Relaxed surfaces of BiGa15Sb16 (I-43m)

Miller indices refer to the conventional cell with roughly a = 12.3 Å. A slab's termination, or an adsorbate's site, needn't be the most stable one. Unless it was free, the lattice is the bulk crystal's, which may come from another functional.

A (110) slab (2 Bi, 30 Ga and 32 Sb atoms), relaxed in r2SCAN+rVV10 with the first 31 atoms held:
64
Lattice="10.6756 0 0 -3.5585 10.0651 0 0 0 29.7459" pbc="T T F"
Ga 0.005 0.007 11.52
Ga 7.117 2.516 11.588
Sb 9.76 2.507 11.604
Sb 6.227 5.005 11.572
Ga 0 7.549 11.588
Sb 2.643 7.54 11.572
Sb -0.89 10.038 11.604
Ga 3.564 5.04 11.657
Sb 6.122 8.657 13.508
Ga 3.609 1.282 13.727
Ga 0.005 3.83 13.727
Ga 7.122 6.228 13.74
Ga 3.498 8.791 13.74
Sb 6.254 1.267 13.752
Sb 2.669 3.774 13.799
Sb -0.89 6.318 13.752
Bi 0 0 15.947
Sb 2.987 0 15.947
Ga 7.056 2.548 15.947
Sb -0.996 2.816 15.947
Ga 3.559 5.033 15.947
Sb 6.202 5.051 15.947
Ga 0.051 7.502 15.947
Sb 2.695 7.531 15.947
Sb 6.254 1.267 18.142
Sb 2.669 3.774 18.094
Sb -0.89 6.318 18.142
Ga 3.609 1.282 18.166
Ga 0.005 3.83 18.166
Ga 7.122 6.228 18.154
Ga 3.498 8.791 18.154
Bi 3.414 4.828 6.987
Sb 6.357 5.16 7.032
Sb 2.746 7.713 7.032
Sb 2.79 0.18 7.068
Sb -0.761 2.691 7.068
Ga 0.258 0.364 7.764
Ga 7.385 2.861 7.795
Ga 0.236 7.917 7.795
Ga 3.528 1.227 9.413
Ga -0.019 3.735 9.413
Ga 7.067 6.234 9.357
Ga 3.522 8.741 9.357
Sb 6.194 8.759 9.391
Sb 6.204 1.199 9.457
Sb -0.938 6.249 9.457
Sb 2.64 3.733 9.566
Sb 6.128 8.666 18.402
Sb 9.774 2.472 20.279
Sb 6.198 4.946 20.278
Ga 3.527 4.987 20.316
Sb 2.597 7.492 20.278
Sb -0.927 10.039 20.279
Ga 7.114 2.448 20.377
Ga -0.063 7.523 20.377
Ga 7.085 10.019 20.482
Ga 3.818 1.631 21.93
Ga 0.265 4.143 21.93
Ga 7.341 6.627 21.947
Ga 3.801 9.13 21.947
Sb 6.332 1.373 22.693
Sb 2.788 3.943 22.667
Sb -0.816 6.428 22.693
Sb 6.3 8.91 22.787

A (110) slab (2 Bi, 30 Ga and 32 Sb atoms), relaxed in r2SCAN+rVV10 with the first 32 atoms held:
64
Lattice="10.6756 0 0 -3.5585 10.0651 0 0 0 30.042" pbc="T T F"
Bi 0 0 11.657
Sb 2.987 0 11.657
Ga 7.056 2.548 11.657
Sb -0.996 2.816 11.657
Ga 3.559 5.033 11.657
Sb 6.202 5.051 11.657
Ga 0.051 7.502 11.657
Sb 2.695 7.531 11.657
Sb 2.669 3.774 13.804
Ga 3.609 1.282 13.876
Sb 6.254 1.267 13.852
Ga 0.005 3.83 13.876
Ga 7.122 6.228 13.864
Sb -0.89 6.318 13.852
Ga 3.498 8.791 13.864
Sb 6.122 8.657 14.095
Ga 3.564 5.04 15.947
Ga 7.117 2.516 16.015
Sb 9.76 2.507 15.999
Sb 6.227 5.005 16.031
Ga 0 7.549 16.015
Sb 2.643 7.54 16.031
Sb -0.89 10.038 15.999
Ga 0.005 0.007 16.083
Sb 2.563 3.625 17.935
Ga 3.564 1.195 18.166
Sb 6.227 1.286 18.178
Ga -0.061 3.758 18.166
Sb -0.863 6.3 18.178
Ga 7.168 6.314 18.154
Sb 6.227 8.807 18.226
Ga 3.564 8.863 18.154
Sb 2.802 0.207 7.083
Sb -0.739 2.711 7.083
Sb 6.331 5.143 7.072
Sb 2.739 7.684 7.072
Ga 0.287 0.405 7.831
Ga 7.425 2.879 7.814
Ga 3.809 5.387 7.849
Ga 0.239 7.96 7.814
Sb 6.114 8.646 9.136
Ga 3.611 1.252 9.392
Ga -0.024 3.822 9.392
Ga 7.099 6.196 9.405
Ga 3.475 8.759 9.405
Sb 6.265 1.246 9.49
Sb 2.644 3.739 9.523
Sb -0.914 6.322 9.49
Sb 9.783 2.467 20.325
Sb 6.377 4.999 20.32
Sb 2.588 7.679 20.32
Sb -0.935 10.046 20.325
Ga 7.122 2.441 20.422
Ga -0.072 7.528 20.422
Ga 7.086 10.021 20.436
Bi 3.409 4.822 20.607
Ga 7.445 6.69 22.021
Ga 3.825 9.249 22.021
Ga 3.672 1.505 22.21
Ga 0.195 3.964 22.21
Sb 6.285 1.467 22.761
Sb -0.712 6.414 22.761
Sb 6.344 8.972 22.783
Sb 2.434 3.442 23.434

A (211) slab (3 Bi, 45 Ga and 48 Sb atoms), relaxed in r2SCAN+rVV10 with the first 48 atoms held:
96
Lattice="10.6756 0 0 0 17.4332 0 0 0 30.7675" pbc="T T F"
Ga 0.051 0 12.184
Sb 2.695 0 12.212
Ga 0 4.358 12.23
Sb 2.643 4.374 12.221
Ga 0 13.075 12.23
Sb 2.643 13.059 12.221
Ga 10.615 8.717 12.263
Sb 2.563 8.717 12.53
Sb 6.122 2.439 13.339
Sb 6.122 14.995 13.339
Ga 3.498 2.207 13.472
Ga 3.564 6.497 13.544
Sb 6.227 6.569 13.488
Ga 3.564 10.936 13.544
Sb 6.227 10.864 13.488
Ga 3.498 15.226 13.472
Bi 7.117 0 14.747
Sb 10.104 0 14.747
Sb 9.786 4.342 14.719
Ga 7.117 8.717 14.747
Sb 9.786 13.091 14.719
Ga 7.122 4.427 14.754
Sb 9.76 8.717 14.765
Ga 7.122 13.006 14.754
Ga 0.005 6.51 15.942
Ga 0.005 10.924 15.942
Ga 0.051 2.22 16.028
Sb 2.695 2.195 16.014
Sb 2.669 6.522 16.032
Sb 2.669 10.912 16.032
Ga 0.051 15.214 16.028
Sb 2.695 15.238 16.014
Ga 3.609 8.717 17.216
Sb 6.254 8.717 17.245
Ga 3.498 0 17.295
Sb 6.202 4.342 17.254
Ga 3.559 4.358 17.263
Ga 3.559 13.075 17.263
Sb 6.202 13.091 17.254
Sb 6.122 0 17.563
Sb 9.68 6.278 18.371
Sb 9.68 11.155 18.371
Sb 9.786 2.147 18.521
Ga 7.056 6.51 18.505
Ga 7.056 10.924 18.505
Sb 9.786 15.286 18.521
Ga 7.122 2.22 18.577
Ga 7.122 15.214 18.577
Sb 10.223 0 7.056
Sb 2.905 2.242 8.239
Sb 2.905 15.191 8.239
Ga 7.999 0 8.268
Ga 0.439 1.753 8.893
Ga 0.439 15.68 8.893
Sb 6.42 4.556 9.396
Sb 6.42 12.878 9.396
Ga 3.462 0 9.618
Sb 6.356 8.717 9.651
Bi 3.484 8.717 9.768
Sb 6.152 0 10.017
Ga 3.955 3.936 9.982
Ga 3.955 13.497 9.982
Ga 7.042 2.458 10.857
Sb 9.931 6.53 10.861
Sb 9.931 10.903 10.861
Ga 7.042 14.976 10.857
Ga 7.265 6.591 10.997
Ga 7.265 10.842 10.997
Sb 9.726 2.192 11.064
Sb 9.726 15.241 11.064
Sb 2.597 0 19.719
Ga 10.628 0 19.77
Sb 2.628 4.29 19.803
Sb 2.714 8.717 19.767
Sb 2.628 13.143 19.803
Ga 10.631 4.303 19.852
Ga 10.631 13.13 19.852
Bi 10.373 8.717 19.995
Ga 3.971 6.462 20.469
Ga 3.971 10.971 20.469
Ga 3.38 2.091 21.11
Sb 6.067 2.282 21.068
Sb 6.48 6.775 21.14
Sb 6.48 10.658 21.14
Sb 6.067 15.152 21.068
Ga 3.38 15.342 21.11
Ga 7.087 0 21.69
Ga 7.452 4.401 21.732
Ga 7.452 13.032 21.732
Sb 9.584 0 22.271
Sb 9.977 4.573 22.437
Sb 9.977 12.86 22.437
Ga 0.247 2.167 22.825
Ga 0.247 15.267 22.825
Sb 2.635 1.459 23.607
Sb 2.635 15.974 23.607

A (321) slab (4 Bi, 60 Ga and 64 Sb atoms), relaxed in r2SCAN+rVV10 with the first 64 atoms held:
128
Lattice="10.6756 0 0 -3.5585 26.6297 0 0 0 30.0565" pbc="T T F"
Sb 9.812 5.214 12.146
Sb 6.227 11.878 12.11
Sb 2.669 18.514 12.134
Sb -0.863 25.207 12.122
Ga 7.168 25.212 12.094
Ga 7.168 5.187 12.156
Ga 3.564 11.954 12.16
Ga 0.005 18.575 12.203
Sb 2.563 22.599 12.768
Ga -0.061 22.801 12.943
Ga 0 2.853 12.964
Sb 2.643 2.871 12.958
Sb -0.863 9.524 12.976
Ga 7.168 9.546 12.995
Ga 3.559 16.168 12.964
Sb 6.202 16.165 12.982
Sb 6.122 0.759 13.689
Ga 7.122 13.775 13.72
Ga 3.498 0.506 13.777
Ga -0.061 7.127 13.819
Sb -0.89 13.77 13.812
Ga 3.564 20.379 13.782
Sb 6.227 20.469 13.764
Sb 2.563 7.076 14.082
Sb 6.227 4.787 14.617
Ga 0 11.413 14.611
Sb 2.643 11.399 14.599
Sb -0.89 18.08 14.641
Ga 7.122 18.109 14.555
Bi 3.559 24.728 14.611
Sb 6.545 24.728 14.611
Ga 3.564 4.705 14.658
Sb 9.786 2.367 15.405
Sb 6.227 9.004 15.429
Ga 0.051 15.701 15.389
Sb 2.695 15.696 15.417
Sb -0.863 22.333 15.441
Ga 7.122 2.443 15.455
Ga 3.564 9.064 15.497
Ga 7.168 22.306 15.45
Sb 6.122 13.088 16.062
Ga 3.498 13.291 16.237
Ga 0.051 0.035 16.289
Sb 2.695 0.014 16.27
Ga 7.117 6.657 16.258
Sb 9.76 6.654 16.277
Ga 0 19.972 16.258
Sb 2.643 19.99 16.252
Ga 0.005 4.264 17.015
Sb 6.122 17.878 16.984
Sb 2.669 4.259 17.106
Ga 7.122 10.869 17.076
Sb -0.89 10.958 17.058
Ga 3.498 17.625 17.072
Ga -0.061 24.246 17.114
Sb 2.563 24.195 17.376
Ga 0.005 8.599 17.849
Ga 3.559 1.902 17.906
Sb 6.202 1.888 17.894
Sb 2.669 8.57 17.936
Sb -0.572 15.217 17.906
Bi 7.117 15.217 17.906
Sb 6.227 21.906 17.912
Ga 3.564 21.824 17.953
Sb 6.689 25.985 7.057
Sb -0.633 23.289 7.824
Sb 2.748 17.409 7.878
Bi -0.122 18.138 8.083
Ga 4.471 25.781 8.26
Ga -3.063 23.885 8.509
Sb 2.915 1.259 8.643
Sb 6.286 14.975 8.647
Sb 2.865 21.346 8.571
Ga 0.27 20.92 9.004
Ga 0.419 0.78 9.151
Ga 3.75 15.425 9.257
Sb -0.795 12.557 9.446
Sb 6.374 19.091 9.414
Ga -0.141 25.356 9.51
Ga 3.743 19.102 9.708
Sb 2.568 25.564 9.936
Ga 7.341 13.012 10.023
Sb 6.358 3.499 10.211
Sb 2.821 10.125 10.348
Ga 3.57 23.071 10.376
Ga 7.045 16.787 10.501
Sb -0.946 16.767 10.576
Sb 6.241 23.19 10.63
Ga 3.928 2.65 10.656
Ga 0.292 10.619 10.867
Ga 7.039 1.155 11.224
Sb 6.414 7.649 11.244
Bi 3.485 7.385 11.287
Ga -0.039 14.336 11.287
Ga 7.122 20.743 11.282
Sb 9.726 0.944 11.379
Sb 2.625 14.293 11.366
Sb -0.904 20.892 11.386
Ga 3.82 6.269 18.246
Ga 0.512 12.823 18.226
Sb -0.93 19.591 18.722
Sb 6.191 26.109 18.705
Sb 6.334 6.221 18.845
Ga 7.068 19.531 18.831
Ga 3.976 10.591 18.947
Sb 2.994 13.026 18.903
Ga 3.526 26.189 18.89
Ga 7.534 3.86 18.981
Ga 0.442 17.399 19.056
Sb -0.973 23.739 19.549
Sb 10.026 4.08 19.649
Sb 2.913 16.919 19.621
Ga 7.041 23.774 19.647
Ga 0.301 1.591 19.688
Ga 7.638 8.402 19.722
Sb 6.472 10.739 19.687
Sb -0.642 7.803 20.29
Sb 2.556 21.422 20.408
Sb 2.811 1.634 20.465
Ga -0.134 21.396 20.539
Ga 3.872 19.178 20.564
Ga 0.232 25.833 20.555
Sb 6.35 18.814 21.282
Ga 3.788 23.522 21.388
Sb 2.717 25.926 21.418
Ga 7.281 21.149 22.065
Sb 6.272 23.573 22.184
Sb -0.968 20.982 22.939
